Relaxed surfaces of SrV4O9 (P4/n)

Miller indices refer to the conventional cell with roughly a = 8.4 Å, c = 5.3 Å. A slab's termination, or an adsorbate's site, needn't be the most stable one. Unless it was free, the lattice is the bulk crystal's, which may come from another functional.

A (111) slab with O2H added as an adsorbate (1 H, 38 O, 4 Sr and 16 V atoms, net moment 1 μB), relaxed in r2SCAN+U with the first 16 atoms held:
59
Lattice="9.9081 0 0 2.8682 9.4839 0 0 0 25.1881" pbc="T T F"
O 5.429 8.652 6.899
O 0.865 2.038 7.555
O 4.712 5.914 7.739
V 4.525 7.706 7.81
O 7.928 0.959 8.037
O 9.347 5.645 8.441
V 9.792 1.34 8.599
O 6.785 4.111 8.709
Sr 10.541 7.982 8.694
O 3.157 8.854 8.789
V 7.01 2.206 8.937
O 8.111 8.383 8.972
V 5.492 5.462 9.387
V 8.425 4.802 9.473
O 5.251 7.527 9.625
O 8.761 2.793 9.66
O 5.625 1.763 9.706
Sr 3.302 2.477 9.93
O 0.938 1.415 10.242
O 11.684 6.305 10.23
V 7.083 7.989 10.156
O 4.442 4.601 10.29
O 7.177 6.035 10.29
V 4.19 9.001 10.486
O 3.199 0.075 10.83
O 10.55 9.189 10.896
O 9.431 4.701 11.205
V 9.921 2.798 11.286
O 1.756 3.637 11.598
V 11.165 5.536 11.56
O 7.979 8.215 11.879
O 3.41 8.641 11.859
V 9.828 8.747 12.277
O 4.01 2.261 12.479
V 4.083 0.297 12.552
O 9.382 2.067 12.629
O 6.788 3.587 12.616
O 5.334 6.549 12.654
O 10.226 6.876 12.667
Sr 7.734 5.836 12.823
O 5.93 0.718 13.123
O 2.377 5.55 13.213
V 2.779 3.546 13.312
V 5.662 2.772 13.465
O 5.926 9.382 13.732
V 4.402 6.106 13.919
Sr 0.675 0.403 14.049
O 10.865 8.901 14.009
O 4.435 4.184 14.067
V 11.432 7.064 14.184
O 1.865 2.69 14.341
O 3.165 7.488 14.629
V 6.491 0.402 14.96
O 6.258 2.154 15.161
O 6.924 6.378 15.206
O 5.51 6.68 15.315
O 10.686 6.427 15.419
H 7.309 7.224 15.529
O 8.387 8.767 15.607

A (111) slab with O2H added as an adsorbate (1 H, 38 O, 4 Sr and 16 V atoms, net moment 1 μB), relaxed in r2SCAN+U with the first 16 atoms held:
59
Lattice="9.9081 0 0 2.8682 9.4839 0 0 0 25.1881" pbc="T T F"
O 5.429 8.652 6.899
O 0.865 2.038 7.555
O 4.712 5.914 7.739
V 4.525 7.706 7.81
O 7.928 0.959 8.037
O 9.347 5.645 8.441
V 9.792 1.34 8.599
O 6.785 4.111 8.709
Sr 10.541 7.982 8.694
O 3.157 8.854 8.789
V 7.01 2.206 8.937
O 8.111 8.383 8.972
V 5.492 5.462 9.387
V 8.425 4.802 9.473
O 5.251 7.527 9.625
O 8.761 2.793 9.66
O 5.593 1.774 9.656
Sr 3.278 2.478 9.789
O 11.72 6.275 10.144
O 0.942 1.423 10.232
V 7.083 7.99 10.157
O 4.437 4.582 10.27
O 7.182 6.034 10.291
V 4.193 9.004 10.477
O 3.204 0.102 10.788
O 10.546 9.249 10.869
O 9.466 4.691 11.185
V 9.93 2.794 11.283
V 11.192 5.549 11.494
O 1.803 3.622 11.576
O 3.401 8.633 11.834
O 7.953 8.244 11.888
V 9.827 8.786 12.253
O 3.989 2.333 12.416
V 4.06 0.331 12.512
O 10.246 6.908 12.518
O 9.414 2.09 12.644
O 6.807 3.624 12.59
O 5.37 6.582 12.655
Sr 7.79 5.87 12.857
O 5.889 0.779 13.084
O 2.442 5.472 13.119
V 2.874 3.611 13.181
V 5.694 2.79 13.432
O 3.005 0.011 13.685
V 4.403 6.181 13.917
O 4.397 4.181 14.044
O 10.805 8.952 13.972
Sr 0.577 0.3 14.068
O 1.958 2.823 14.222
V 11.327 6.972 14.172
O 3.196 7.472 14.586
V 6.473 0.419 14.924
O 6.293 2.204 15.105
O 6.923 6.319 15.23
O 10.435 6.291 15.306
O 5.524 6.7 15.335
H 7.341 7.117 15.613
O 8.33 8.832 15.576

A (111) slab with O2H added as an adsorbate (1 H, 38 O, 4 Sr and 16 V atoms, net moment 1 μB), relaxed in r2SCAN+U with the first 16 atoms held:
59
Lattice="9.9081 0 0 2.8682 9.4839 0 0 0 25.1881" pbc="T T F"
O 5.429 8.652 6.899
O 0.865 2.038 7.555
O 4.712 5.914 7.739
V 4.525 7.706 7.81
O 7.928 0.959 8.037
O 9.347 5.645 8.441
V 9.792 1.34 8.599
O 6.785 4.111 8.709
Sr 10.541 7.982 8.694
O 3.157 8.854 8.789
V 7.01 2.206 8.937
O 8.111 8.383 8.972
V 5.492 5.462 9.387
V 8.425 4.802 9.473
O 5.251 7.527 9.625
O 8.761 2.793 9.66
O 5.621 1.77 9.702
Sr 3.297 2.486 9.936
O 0.931 1.405 10.244
O 11.697 6.284 10.204
V 7.085 7.999 10.16
O 4.452 4.608 10.305
O 7.173 6.038 10.305
V 4.191 8.996 10.479
O 3.198 0.085 10.829
O 10.552 9.2 10.903
O 9.429 4.688 11.197
V 9.91 2.786 11.284
V 11.173 5.529 11.543
O 1.745 3.613 11.587
O 7.953 8.229 11.896
O 3.432 8.592 11.85
V 9.83 8.759 12.288
O 3.999 2.282 12.517
V 4.062 0.308 12.562
O 9.342 2.059 12.616
O 10.197 6.878 12.599
O 6.738 3.631 12.68
Sr 7.818 5.83 12.802
O 5.299 6.48 12.863
O 5.905 0.742 13.134
O 2.387 5.489 13.18
V 2.727 3.543 13.318
V 5.639 2.771 13.514
O 5.882 9.37 13.718
Sr 0.586 0.346 14.02
O 10.845 8.925 14.011
V 4.41 6.075 14.139
O 4.376 4.215 14.164
V 11.331 6.936 14.203
O 1.793 2.676 14.318
O 3.286 7.362 14.628
V 6.48 0.381 14.958
O 6.255 2.14 15.187
O 7.003 6.466 15.164
O 10.499 6.299 15.396
O 5.615 6.428 15.453
H 7.306 7.345 15.519
O 8.338 8.759 15.587

A (111) slab (36 O, 4 Sr and 16 V atoms), relaxed in r2SCAN+U with the first 16 atoms held:
56
Lattice="9.9081 0 0 2.8682 9.4839 0 0 0 25.1881" pbc="T T F"
O 5.429 8.652 6.899
O 0.865 2.038 7.555
O 4.712 5.914 7.739
V 4.525 7.706 7.81
O 7.928 0.959 8.037
O 9.347 5.645 8.441
V 9.792 1.34 8.599
O 6.785 4.111 8.709
Sr 10.541 7.982 8.694
O 3.157 8.854 8.789
V 7.01 2.206 8.937
O 8.111 8.383 8.972
V 5.492 5.462 9.387
V 8.425 4.802 9.473
O 5.251 7.527 9.625
O 8.761 2.793 9.66
O 5.601 1.767 9.662
Sr 3.289 2.476 9.882
O 11.732 6.255 10.085
V 7.093 7.996 10.166
O 0.921 1.388 10.254
O 4.436 4.622 10.305
O 7.181 6.042 10.305
V 4.198 8.983 10.481
O 3.196 0.074 10.83
O 10.589 9.284 10.849
O 9.448 4.703 11.183
V 9.913 2.789 11.28
V 11.192 5.54 11.436
O 1.751 3.626 11.531
O 8.002 8.254 11.883
O 3.477 8.524 11.866
V 9.868 8.826 12.234
O 4.018 2.287 12.409
O 6.762 3.703 12.404
V 4.105 0.333 12.546
O 10.275 6.937 12.468
O 9.371 2.077 12.632
Sr 7.905 5.85 12.827
O 5.598 6.562 13.047
O 5.948 0.8 13.089
O 2.439 5.536 13.055
V 2.776 3.528 13.24
V 5.707 2.866 13.327
O 5.956 9.429 13.74
V 4.191 6.124 13.775
O 10.913 8.959 13.925
Sr 0.656 0.35 14.017
O 4.416 4.22 14.003
V 11.318 6.988 14.12
O 1.853 2.686 14.272
O 3.276 7.372 14.677
V 6.677 0.621 14.901
O 6.49 2.414 14.972
O 10.348 6.292 15.174
O 8.641 9.159 15.812
